Relaxed structures from a DFT study of S substituting for Sc at the coincidence interface of Al3Sc(111) with N-terminated TiN(111)

They can include metastable forms and reference structures, such as a clean host or a free molecule. Learned potentials proposed many of the starting structures, and made any amorphous part.

A periodic cell (Al54N48SSc17Ti36), relaxed in r2SCAN with the first 36 atoms held:
156
Lattice="8.6688 5.0049 0 -8.6688 5.0049 0 2.8896 -1.6683 21.8474" pbc="T T T"
Ti 1.438 -0.829 17.757
Ti -2.889 1.67 17.79
Ti -0.014 1.67 17.79
Ti 2.89 1.67 17.79
Ti 5.765 1.67 17.79
Ti -4.341 4.185 17.79
Ti -1.451 4.177 17.757
Ti 1.438 4.185 17.79
Ti 4.328 4.176 17.757
Ti 7.218 4.185 17.79
Ti 0.001 6.675 17.79
Ti 2.876 6.675 17.79
N 0.024 -0.012 19.089
N 2.853 -0.012 19.089
N -1.451 2.543 19.089
N 4.328 2.543 19.089
N -2.866 4.993 19.089
N -0.037 4.993 19.089
N 2.913 4.993 19.089
N 5.742 4.993 19.089
N 1.438 7.548 19.089
N -4.341 2.508 19.23
N 1.438 2.508 19.23
N 7.218 2.508 19.23
Al 1.438 0.788 20.223
Al -5.83 3.368 20.223
Al -2.852 3.368 20.223
Al -0.051 3.368 20.223
Al 2.928 3.368 20.223
Al 5.728 3.368 20.223
Al 8.707 3.368 20.223
Al -1.451 5.793 20.223
Al 4.328 5.793 20.223
Sc -1.451 0.84 20.412
Sc 4.328 0.84 20.412
Sc 1.438 5.845 20.412
Sc -1.453 0.84 0.826
Al 1.437 0.831 0.844
Al -5.795 3.347 0.843
Al -2.89 3.347 0.846
Al -0.018 3.348 0.841
Al 2.889 3.348 0.847
Al 5.765 3.348 0.844
Sc -4.342 5.845 0.835
Al -1.451 5.836 0.844
Sc 1.437 5.845 0.825
Al 4.328 5.833 0.842
Al 0.002 8.354 0.843
Al -2.893 1.673 3.214
Al -0.011 1.671 3.214
Al 2.883 1.674 3.227
Sc -7.232 4.177 3.199
Al -4.343 4.177 3.227
Sc -1.453 4.176 3.199
Al 1.438 4.182 3.215
Sc 4.327 4.174 3.199
Al 7.216 4.181 3.215
Al -2.897 6.679 3.227
Al -0.002 6.676 3.215
Al 2.877 6.677 3.214
Al -0.004 0.017 5.574
Al -1.462 2.505 5.571
Sc 1.424 2.518 5.583
Al 4.327 2.467 5.636
Al -5.751 5.032 5.636
Al -2.933 5.032 5.636
Al -0.01 5.023 5.574
Al 2.873 5.006 5.571
Al 5.78 5.005 5.572
Sc -1.438 7.523 5.583
Al 1.448 7.511 5.573
Sc 4.327 7.499 5.583
Sc -1.45 0.843 7.929
Al 1.479 0.854 7.93
Al 0.02 3.33 7.942
Al 2.894 3.302 7.928
Al 5.763 3.304 7.929
Al -5.755 3.38 7.929
Al -2.923 3.378 7.925
Sc 1.438 5.85 7.931
Al -1.495 5.861 7.93
Al 4.328 5.88 7.942
Al -0.032 8.336 7.939
S -4.339 5.846 8.76
Sc -1.42 4.163 10.217
Sc 4.328 4.218 10.215
Sc 1.405 9.167 10.216
Al -0.042 1.646 10.386
Al -2.85 1.662 10.388
Al 2.845 1.699 10.399
Al -4.343 4.138 10.401
Al 1.447 4.229 10.386
Al 7.208 4.228 10.386
Al -2.858 6.704 10.399
Al 0.03 6.651 10.386
Al 2.837 6.668 10.386
N 1.417 2.526 11.431
N 7.239 2.526 11.431
N 4.328 7.494 11.431
N -0.043 0.03 11.534
N 2.917 0.03 11.459
N -1.451 2.472 11.533
N 4.328 2.472 11.458
N -2.931 5.034 11.459
N 0.029 5.036 11.533
N 2.848 5.035 11.534
N 5.808 5.035 11.533
N 1.439 7.477 11.535
Ti 1.443 0.829 12.829
Ti 4.327 0.843 12.815
Ti -0.009 3.346 12.834
Ti 2.896 3.347 12.828
Ti 5.759 3.348 12.829
Ti 8.665 3.346 12.833
Ti -5.795 3.355 12.831
Ti -2.887 3.355 12.829
Ti -1.456 5.834 12.83
Ti 4.328 5.844 12.834
Ti -1.452 0.842 12.862
Ti 1.438 5.847 12.862
N 1.437 -0.827 14.052
N -2.902 1.681 14.066
N 0.001 1.678 14.065
N 2.881 1.677 14.054
N 5.775 1.677 14.054
N -4.341 4.175 14.055
N -1.45 4.178 14.052
N 1.44 4.17 14.066
N 4.328 4.18 14.051
N 7.215 4.171 14.066
N -0.014 6.683 14.066
N 2.888 6.687 14.066
Ti -0.003 0.008 15.311
Ti 2.886 0.009 15.301
Ti -4.341 2.509 15.31
Ti -1.454 2.512 15.31
Ti 1.438 2.51 15.309
Ti 4.328 2.505 15.3
Ti 7.218 2.51 15.309
Ti -2.9 5.014 15.301
Ti -0.01 5.013 15.31
Ti 2.885 5.009 15.309
Ti 5.771 5.009 15.31
Ti 1.44 7.518 15.31
N -1.451 0.841 16.567
N 1.441 0.848 16.553
N 4.328 0.841 16.567
N -5.779 3.342 16.553
N -2.903 3.342 16.553
N 0 3.339 16.554
N 2.879 3.338 16.553
N 5.777 3.338 16.553
N 8.656 3.339 16.554
N 1.439 5.845 16.567
N -1.454 5.852 16.553
N 4.328 5.854 16.554

A periodic cell (Al54N48SSc17Ti36), relaxed in r2SCAN with the first 36 atoms held:
156
Lattice="8.6688 5.0049 0 -8.6688 5.0049 0 2.8896 -1.6683 21.8474" pbc="T T T"
Ti 1.438 -0.829 17.757
Ti -2.889 1.67 17.79
Ti -0.014 1.67 17.79
Ti 2.89 1.67 17.79
Ti 5.765 1.67 17.79
Ti -4.341 4.185 17.79
Ti -1.451 4.177 17.757
Ti 1.438 4.185 17.79
Ti 4.328 4.176 17.757
Ti 7.218 4.185 17.79
Ti 0.001 6.675 17.79
Ti 2.876 6.675 17.79
N 0.024 -0.012 19.089
N 2.853 -0.012 19.089
N -1.451 2.543 19.089
N 4.328 2.543 19.089
N -2.866 4.993 19.089
N -0.037 4.993 19.089
N 2.913 4.993 19.089
N 5.742 4.993 19.089
N 1.438 7.548 19.089
N -4.341 2.508 19.23
N 1.438 2.508 19.23
N 7.218 2.508 19.23
Al 1.438 0.788 20.223
Al -5.83 3.368 20.223
Al -2.852 3.368 20.223
Al -0.051 3.368 20.223
Al 2.928 3.368 20.223
Al 5.728 3.368 20.223
Al 8.707 3.368 20.223
Al -1.451 5.793 20.223
Al 4.328 5.793 20.223
Sc -1.451 0.84 20.412
Sc 4.328 0.84 20.412
Sc 1.438 5.845 20.412
Al 1.441 0.844 0.831
Sc -1.451 0.865 0.819
Al -5.799 3.369 0.825
Al -2.89 3.369 0.83
Al -0.013 3.369 0.829
Al 2.894 3.369 0.828
Al 5.763 3.373 0.831
Al 4.324 5.849 0.831
Sc -4.338 5.865 0.814
Al -1.452 5.853 0.83
Sc 1.434 5.867 0.814
Al 0.002 8.378 0.833
Al -2.894 1.706 3.192
Al -0.009 1.706 3.191
Al 2.895 1.701 3.182
Sc -7.227 4.211 3.184
Al -4.34 4.217 3.191
Sc -1.452 4.218 3.172
Al 1.436 4.218 3.192
Sc 4.324 4.212 3.185
Al 7.217 4.226 3.202
Al -2.897 6.718 3.186
Al -0.006 6.718 3.186
Al 2.871 6.707 3.18
Sc -4.368 2.534 5.531
Sc 1.463 2.534 5.533
Al 4.344 2.55 5.541
Al -1.451 2.556 5.517
Al -5.778 5.056 5.549
Al -2.885 5.071 5.547
Al -0.021 5.07 5.548
Al 2.873 5.056 5.547
Sc -1.452 7.569 5.548
Al 1.42 7.554 5.541
Al -0.017 0.055 5.564
Al 5.781 5.059 5.565
Al -3.121 3.475 7.757
Al 0.217 3.475 7.762
Al -5.815 3.407 7.918
Al 2.913 3.407 7.915
Al 5.804 3.402 7.905
Sc -4.382 5.947 7.935
Sc 1.48 5.945 7.936
Al -0.038 8.407 7.902
Sc -1.452 0.945 7.977
Al 1.428 0.924 7.953
Al -1.452 5.926 7.988
Al 4.338 5.926 7.953
S -1.456 3.433 9.253
Sc -7.249 4.192 10.225
Sc 4.344 4.193 10.224
Al 2.91 1.676 10.391
Al 7.216 4.214 10.407
Al -4.281 4.284 10.424
Al 1.377 4.284 10.425
Al -2.914 6.576 10.413
Al 0.011 6.574 10.415
Al 2.856 6.681 10.389
Al -0.108 1.65 10.496
Al -2.793 1.65 10.496
N -4.304 2.536 11.332
N 1.402 2.536 11.333
N 7.217 2.485 11.364
N 2.909 0.039 11.51
N 4.324 2.476 11.52
N 2.858 5.042 11.512
N 1.443 7.481 11.521
N -2.945 5.036 11.592
N 0.042 5.036 11.592
N 5.809 5.003 11.56
N 8.626 5.003 11.561
N -1.451 2.393 11.697
Ti 1.436 0.826 12.843
Ti 5.762 3.319 12.84
Ti 8.675 3.32 12.839
Ti -5.785 3.354 12.826
Ti -2.862 3.361 12.807
Ti -0.042 3.36 12.808
Ti 2.882 3.355 12.827
Ti -1.452 5.792 12.79
Ti 4.329 5.833 12.843
Ti 4.292 0.858 12.871
Ti 7.217 5.783 12.924
Ti 1.473 5.862 12.872
N -0.001 1.673 14.076
N 2.865 1.683 14.074
N 5.778 1.663 14.061
N 7.217 4.134 14.091
N -4.338 4.169 14.06
N -1.452 4.171 14.054
N 1.435 4.169 14.06
N 4.326 4.172 14.054
N 10.108 4.172 14.055
N -0.012 6.668 14.061
N 2.9 6.689 14.074
N 5.766 6.678 14.076
Ti 2.882 0.005 15.314
Ti -1.452 2.505 15.311
Ti 1.445 2.502 15.316
Ti 4.319 2.505 15.311
Ti 7.218 2.506 15.321
Ti -2.897 5.008 15.3
Ti -0.005 5.008 15.3
Ti 2.884 5.011 15.315
Ti 5.771 4.997 15.326
Ti 8.664 4.998 15.325
Ti 1.447 7.511 15.309
Ti 4.321 7.506 15.318
N -1.451 0.837 16.571
N 1.438 0.846 16.557
N 4.329 0.838 16.568
N -5.779 3.34 16.558
N -2.903 3.338 16.556
N 0.001 3.338 16.555
N 2.877 3.34 16.558
N 5.776 3.331 16.56
N 8.659 3.331 16.559
N -1.451 5.846 16.555
N 1.438 5.844 16.568
N 4.329 5.851 16.558

A slab (Al54N48SSc17Ti36), relaxed in r2SCAN with the first 36 atoms held:
156
Lattice="8.6688 5.0049 0 -8.6688 5.0049 0 0 0 33.49" pbc="T T F"
Ti -2.889 1.67 12.505
Ti -0.014 1.67 12.505
Ti 2.89 1.67 12.505
Ti -7.231 4.176 12.472
Ti -4.341 4.185 12.505
Ti -1.452 4.176 12.472
Ti 1.438 4.185 12.505
Ti 4.328 4.176 12.472
Ti 7.217 4.185 12.505
Ti -2.904 6.675 12.505
Ti 0.001 6.675 12.505
Ti 2.876 6.675 12.505
N -1.452 2.543 13.804
N 4.328 2.543 13.804
N -8.645 4.993 13.804
N -5.816 4.993 13.804
N -2.866 4.993 13.804
N -0.037 4.993 13.804
N 2.913 4.993 13.804
N 5.742 4.993 13.804
N 1.438 7.548 13.804
N -4.341 2.508 13.945
N 1.438 2.508 13.945
N -1.451 7.513 13.945
Al -5.83 3.368 14.939
Al -2.852 3.368 14.939
Al -0.051 3.368 14.939
Al 2.928 3.368 14.939
Al 5.728 3.368 14.939
Al -7.231 5.793 14.939
Al -1.451 5.793 14.939
Al 4.328 5.793 14.939
Al 0.038 8.373 14.939
Sc -1.452 0.84 15.127
Sc -4.341 5.845 15.127
Sc 1.438 5.845 15.127
N -0.006 0.004 6.502
N -4.341 2.507 6.503
N -1.451 2.507 6.502
N 1.439 2.507 6.503
N 4.328 2.507 6.502
N -5.786 5.009 6.502
N -2.896 5.009 6.502
N -0.006 5.009 6.502
N 2.884 5.009 6.502
N 5.773 5.009 6.502
N -1.451 7.512 6.503
N 1.439 7.512 6.502
Ti -1.451 0.839 7.33
Ti 1.439 0.838 7.332
Ti -5.786 3.341 7.332
Ti -2.895 3.341 7.332
Ti -0.006 3.341 7.332
Ti 2.884 3.341 7.332
Ti 5.773 3.341 7.332
Ti -4.341 5.843 7.33
Ti -1.451 5.843 7.332
Ti 1.439 5.843 7.33
Ti 4.328 5.843 7.332
Ti -0.006 8.346 7.332
N -2.896 1.673 8.868
N -0.007 1.673 8.868
N 2.884 1.673 8.868
N -7.23 4.176 8.867
N -4.341 4.176 8.868
N -1.451 4.176 8.866
N 1.439 4.176 8.868
N 4.328 4.176 8.867
N 7.218 4.176 8.868
N -2.896 6.678 8.868
N -0.006 6.678 8.868
N 2.883 6.678 8.868
Ti -0.008 0.007 10.025
Ti -4.341 2.508 10.033
Ti -1.451 2.506 10.025
Ti 1.439 2.508 10.033
Ti 4.328 2.506 10.025
Ti -5.783 5.011 10.025
Ti -2.898 5.012 10.024
Ti -0.004 5.011 10.025
Ti 2.882 5.012 10.025
Ti 5.775 5.011 10.025
Ti -1.451 7.513 10.033
Ti 1.439 7.511 10.025
N -1.451 0.84 11.29
N 1.438 0.844 11.277
N -5.782 3.34 11.276
N -2.9 3.34 11.276
N -0.003 3.34 11.276
N 2.879 3.34 11.277
N 5.777 3.34 11.276
N -4.341 5.845 11.29
N -1.451 5.849 11.277
N 1.438 5.845 11.29
N 4.328 5.849 11.277
N -0.01 8.345 11.277
Al -2.905 1.682 17.402
Al 0.002 1.681 17.404
Al 2.875 1.681 17.406
Sc -7.231 4.178 17.382
Al -4.341 4.166 17.398
Sc -1.45 4.178 17.382
Al 1.438 4.165 17.404
Sc 4.327 4.178 17.382
Al -2.886 6.687 17.399
Al -0.016 6.687 17.402
Al 2.893 6.688 17.4
Al -1.452 9.17 17.398
Al -0.01 0.007 19.77
Sc -4.341 2.513 19.751
Al -1.453 2.514 19.77
Sc 1.437 2.507 19.76
Al 4.327 2.514 19.77
Al -5.787 5.011 19.771
Al -2.895 5.015 19.767
Al -0.009 5.012 19.77
Al 2.882 5.013 19.769
Al 5.769 5.015 19.769
Sc -1.453 7.518 19.751
Al 1.438 7.521 19.768
Al 1.436 0.832 22.134
Sc -1.452 0.855 22.139
Al -2.888 3.349 22.119
Al 5.761 3.348 22.121
Al -5.786 3.351 22.123
Al -0.008 3.352 22.135
Al 2.881 3.351 22.135
Al -1.445 5.847 22.123
Sc 1.436 5.85 22.132
Al 4.317 5.847 22.122
Sc -4.345 5.859 22.138
Al -0.01 8.357 22.123
Al -4.345 4.21 24.507
Sc -1.46 4.184 24.46
Sc 4.326 4.183 24.46
Al 7.21 4.209 24.507
Al -2.898 6.676 24.503
Al 0.026 6.658 24.53
Al 2.841 6.657 24.528
Al 5.762 6.677 24.503
Sc 1.434 9.171 24.451
Al 0.016 1.701 24.65
Al 2.85 1.701 24.647
Al 1.435 4.146 24.581
Al -1.525 2.415 26.826
Sc -4.356 2.516 26.809
Al -5.686 5.006 26.84
Al 8.546 5.002 26.839
Al -4.282 7.42 26.827
Sc -1.452 7.521 26.808
Al -2.882 5.021 26.992
Al 5.742 5.019 26.997
Al -0.046 5.079 26.996
Al 2.906 5.074 26.991
Al 1.43 7.562 26.969
S 1.429 3.863 28.195

A slab (Al54N48SSc17Ti36), relaxed in r2SCAN with the first 36 atoms held:
156
Lattice="8.6688 5.0049 0 -8.6688 5.0049 0 0 0 33.49" pbc="T T F"
Ti -2.889 1.67 12.505
Ti -0.014 1.67 12.505
Ti 2.89 1.67 12.505
Ti -7.231 4.176 12.472
Ti -4.341 4.185 12.505
Ti -1.452 4.176 12.472
Ti 1.438 4.185 12.505
Ti 4.328 4.176 12.472
Ti 7.217 4.185 12.505
Ti -2.904 6.675 12.505
Ti 0.001 6.675 12.505
Ti 2.876 6.675 12.505
N -1.452 2.543 13.804
N 4.328 2.543 13.804
N -8.645 4.993 13.804
N -5.816 4.993 13.804
N -2.866 4.993 13.804
N -0.037 4.993 13.804
N 2.913 4.993 13.804
N 5.742 4.993 13.804
N 1.438 7.548 13.804
N -4.341 2.508 13.945
N 1.438 2.508 13.945
N -1.451 7.513 13.945
Al -5.83 3.368 14.939
Al -2.852 3.368 14.939
Al -0.051 3.368 14.939
Al 2.928 3.368 14.939
Al 5.728 3.368 14.939
Al -7.231 5.793 14.939
Al -1.451 5.793 14.939
Al 4.328 5.793 14.939
Al 0.038 8.373 14.939
Sc -1.452 0.84 15.127
Sc -4.341 5.845 15.127
Sc 1.438 5.845 15.127
N -0.006 0.004 6.503
N -4.341 2.507 6.504
N -1.451 2.507 6.503
N 1.439 2.507 6.504
N 4.328 2.507 6.503
N -5.786 5.009 6.503
N -2.896 5.009 6.503
N -0.006 5.009 6.503
N 2.884 5.009 6.503
N 5.773 5.009 6.503
N -1.451 7.512 6.504
N 1.439 7.512 6.503
Ti -1.451 0.838 7.33
Ti 1.439 0.838 7.332
Ti -5.786 3.341 7.332
Ti -2.895 3.341 7.332
Ti -0.006 3.341 7.332
Ti 2.884 3.341 7.332
Ti 5.773 3.341 7.332
Ti -4.341 5.843 7.33
Ti -1.451 5.843 7.332
Ti 1.439 5.843 7.33
Ti 4.328 5.843 7.332
Ti -0.006 8.346 7.332
N -2.896 1.673 8.868
N -0.007 1.673 8.868
N 2.884 1.673 8.868
N -7.23 4.176 8.867
N -4.341 4.176 8.869
N -1.451 4.176 8.867
N 1.439 4.176 8.869
N 4.328 4.176 8.867
N 7.218 4.176 8.868
N -2.896 6.678 8.868
N -0.006 6.678 8.868
N 2.883 6.678 8.868
Ti -0.008 0.007 10.025
Ti -4.34 2.508 10.033
Ti -1.451 2.506 10.025
Ti 1.439 2.508 10.033
Ti 4.328 2.506 10.025
Ti -5.783 5.011 10.025
Ti -2.897 5.012 10.024
Ti -0.004 5.011 10.025
Ti 2.882 5.012 10.025
Ti 5.775 5.011 10.025
Ti -1.451 7.513 10.033
Ti 1.439 7.511 10.025
N -1.451 0.84 11.29
N 1.438 0.844 11.277
N -5.782 3.34 11.276
N -2.9 3.34 11.276
N -0.003 3.34 11.276
N 2.879 3.34 11.277
N 5.777 3.34 11.276
N -4.341 5.845 11.29
N -1.451 5.849 11.277
N 1.438 5.845 11.29
N 4.328 5.849 11.277
N -0.01 8.345 11.277
Al -2.905 1.682 17.401
Al 0.003 1.682 17.405
Al 2.873 1.681 17.407
Sc -7.231 4.177 17.384
Al -4.343 4.166 17.398
Sc -1.453 4.178 17.384
Al 1.437 4.165 17.404
Sc 4.329 4.177 17.385
Al -2.886 6.687 17.398
Al -0.017 6.686 17.4
Al 2.893 6.686 17.397
Al -1.451 9.17 17.398
Sc -4.343 2.507 19.746
Sc -1.453 7.513 19.747
Al -0.005 0.006 19.771
Al -1.454 2.511 19.772
Sc 1.437 2.512 19.769
Al 4.329 2.511 19.773
Al -5.791 5.01 19.773
Al -2.9 5.01 19.77
Al -0.01 5.011 19.767
Al 2.884 5.01 19.766
Al 5.772 5.01 19.771
Al 1.437 7.515 19.761
Sc -1.441 0.844 22.135
Al -5.794 3.348 22.116
Al -2.897 3.343 22.122
Al 5.77 3.342 22.125
Al -0.013 3.35 22.149
Al 2.887 3.35 22.147
Sc -4.356 5.849 22.134
Al -1.453 5.845 22.124
Sc 1.436 5.843 22.115
Al 4.325 5.845 22.123
Al -0.003 8.353 22.117
Al 1.436 0.843 22.151
Al -2.883 1.679 24.487
Al -4.368 4.208 24.488
Sc -1.486 4.193 24.472
Sc 4.354 4.194 24.474
Al 7.235 4.208 24.491
Al -2.919 6.684 24.49
Al 0.01 6.657 24.494
Al 2.857 6.657 24.491
Sc 1.434 9.153 24.475
Al 0.02 1.682 24.645
Al 2.85 1.68 24.644
Al 1.433 4.154 24.601
Sc -4.369 2.532 26.784
Al -1.557 2.501 26.813
Al 0.02 5.092 26.839
Al 2.845 5.094 26.832
Al -4.249 7.504 26.817
Sc -1.438 7.537 26.79
Al 1.433 7.47 26.905
Al -0.044 0.042 27.003
Al -5.763 5.049 27.003
Al -2.963 5.045 26.971
Al 5.823 5.045 26.976
S 1.429 1.068 28.366

A slab (Al54N48SSc17Ti36), relaxed in r2SCAN with the first 36 atoms held:
156
Lattice="8.6688 5.0049 0 -8.6688 5.0049 0 0 0 33.49" pbc="T T F"
Ti -2.889 1.67 12.505
Ti -0.014 1.67 12.505
Ti 2.89 1.67 12.505
Ti -7.231 4.176 12.472
Ti -4.341 4.185 12.505
Ti -1.452 4.176 12.472
Ti 1.438 4.185 12.505
Ti 4.328 4.176 12.472
Ti 7.217 4.185 12.505
Ti -2.904 6.675 12.505
Ti 0.001 6.675 12.505
Ti 2.876 6.675 12.505
N -1.452 2.543 13.804
N 4.328 2.543 13.804
N -8.645 4.993 13.804
N -5.816 4.993 13.804
N -2.866 4.993 13.804
N -0.037 4.993 13.804
N 2.913 4.993 13.804
N 5.742 4.993 13.804
N 1.438 7.548 13.804
N -4.341 2.508 13.945
N 1.438 2.508 13.945
N -1.451 7.513 13.945
Al -5.83 3.368 14.939
Al -2.852 3.368 14.939
Al -0.051 3.368 14.939
Al 2.928 3.368 14.939
Al 5.728 3.368 14.939
Al -7.231 5.793 14.939
Al -1.451 5.793 14.939
Al 4.328 5.793 14.939
Al 0.038 8.373 14.939
Sc -1.452 0.84 15.127
Sc -4.341 5.845 15.127
Sc 1.438 5.845 15.127
N -0.006 0.004 6.503
N -4.341 2.507 6.504
N -1.451 2.507 6.502
N 1.439 2.507 6.504
N 4.328 2.507 6.502
N -5.786 5.009 6.503
N -2.896 5.009 6.502
N -0.006 5.009 6.502
N 2.884 5.009 6.503
N 5.773 5.009 6.503
N -1.451 7.512 6.503
N 1.439 7.512 6.502
Ti -1.451 0.839 7.33
Ti 1.439 0.838 7.332
Ti -5.786 3.341 7.332
Ti -2.895 3.341 7.332
Ti -0.006 3.341 7.332
Ti 2.884 3.341 7.332
Ti 5.773 3.341 7.332
Ti -4.341 5.844 7.33
Ti -1.451 5.843 7.332
Ti 1.439 5.843 7.33
Ti 4.328 5.843 7.332
Ti -0.006 8.346 7.332
N -2.896 1.673 8.868
N -0.007 1.673 8.868
N 2.884 1.673 8.868
N -7.23 4.176 8.867
N -4.34 4.176 8.868
N -1.451 4.176 8.867
N 1.438 4.176 8.868
N 4.328 4.176 8.867
N 7.218 4.176 8.869
N -2.896 6.678 8.868
N -0.006 6.678 8.868
N 2.883 6.678 8.868
Ti -0.008 0.007 10.025
Ti -4.341 2.508 10.033
Ti -1.451 2.506 10.025
Ti 1.439 2.508 10.033
Ti 4.328 2.506 10.025
Ti -5.783 5.011 10.025
Ti -2.898 5.012 10.024
Ti -0.004 5.011 10.025
Ti 2.882 5.012 10.025
Ti 5.775 5.012 10.025
Ti -1.451 7.514 10.033
Ti 1.439 7.511 10.025
N -1.451 0.84 11.29
N 1.438 0.844 11.277
N -5.782 3.34 11.277
N -2.9 3.34 11.277
N -0.002 3.34 11.277
N 2.879 3.34 11.277
N 5.777 3.34 11.277
N -4.341 5.845 11.29
N -1.451 5.849 11.277
N 1.438 5.845 11.29
N 4.328 5.849 11.277
N -0.01 8.344 11.277
Al -2.908 1.681 17.4
Al 0.004 1.682 17.398
Al 2.872 1.683 17.397
Sc -7.231 4.179 17.385
Al -4.341 4.161 17.396
Sc -1.452 4.175 17.397
Al 1.437 4.162 17.395
Sc 4.327 4.179 17.384
Al -2.887 6.688 17.399
Al -0.016 6.688 17.401
Al 2.894 6.688 17.396
Al -1.452 9.166 17.395
Sc -4.346 2.511 19.747
Sc 1.44 2.511 19.746
Al -0.004 0.009 19.768
Al -1.452 2.513 19.785
Al 4.33 2.512 19.765
Al -5.784 5.012 19.763
Al -2.896 5.013 19.777
Al -0.011 5.012 19.778
Al 2.878 5.011 19.762
Al 5.766 5.013 19.769
Sc -1.453 7.514 19.751
Al 1.433 7.518 19.766
Al 2.871 3.348 22.143
Al -5.78 3.35 22.144
Al -7.23 5.832 22.112
Al 4.321 5.832 22.111
Sc 7.213 5.818 22.123
Sc -4.356 5.861 22.109
Sc 1.447 5.86 22.11
Al -2.9 8.333 22.142
Al -0.007 8.334 22.142
Al -2.864 3.373 22.182
Al -0.045 3.373 22.177
Al -1.455 5.802 22.186
Al -2.901 1.715 24.393
Al -0.014 1.72 24.393
Sc -7.244 4.194 24.477
Al -4.297 4.179 24.498
Al 1.38 4.179 24.498
Sc 4.329 4.19 24.478
Al -2.897 6.6 24.513
Al -0.018 6.604 24.511
Al -5.757 6.659 24.539
Al 2.842 6.659 24.539
Al 7.211 4.205 24.564
S -1.469 2.749 26.315
Sc 1.25 2.392 26.819
Sc 4.5 7.397 26.819
Sc -1.459 7.462 26.828
Al -5.685 4.929 26.944
Al 2.769 4.927 26.941
Al -2.897 5.041 26.862
Al -0.013 5.051 26.866
Al -4.433 7.429 26.984
Al 1.516 7.433 26.98
Al 5.607 4.749 27.066
Al 0.141 9.76 27.054
Al -1.457 1.485 28.363
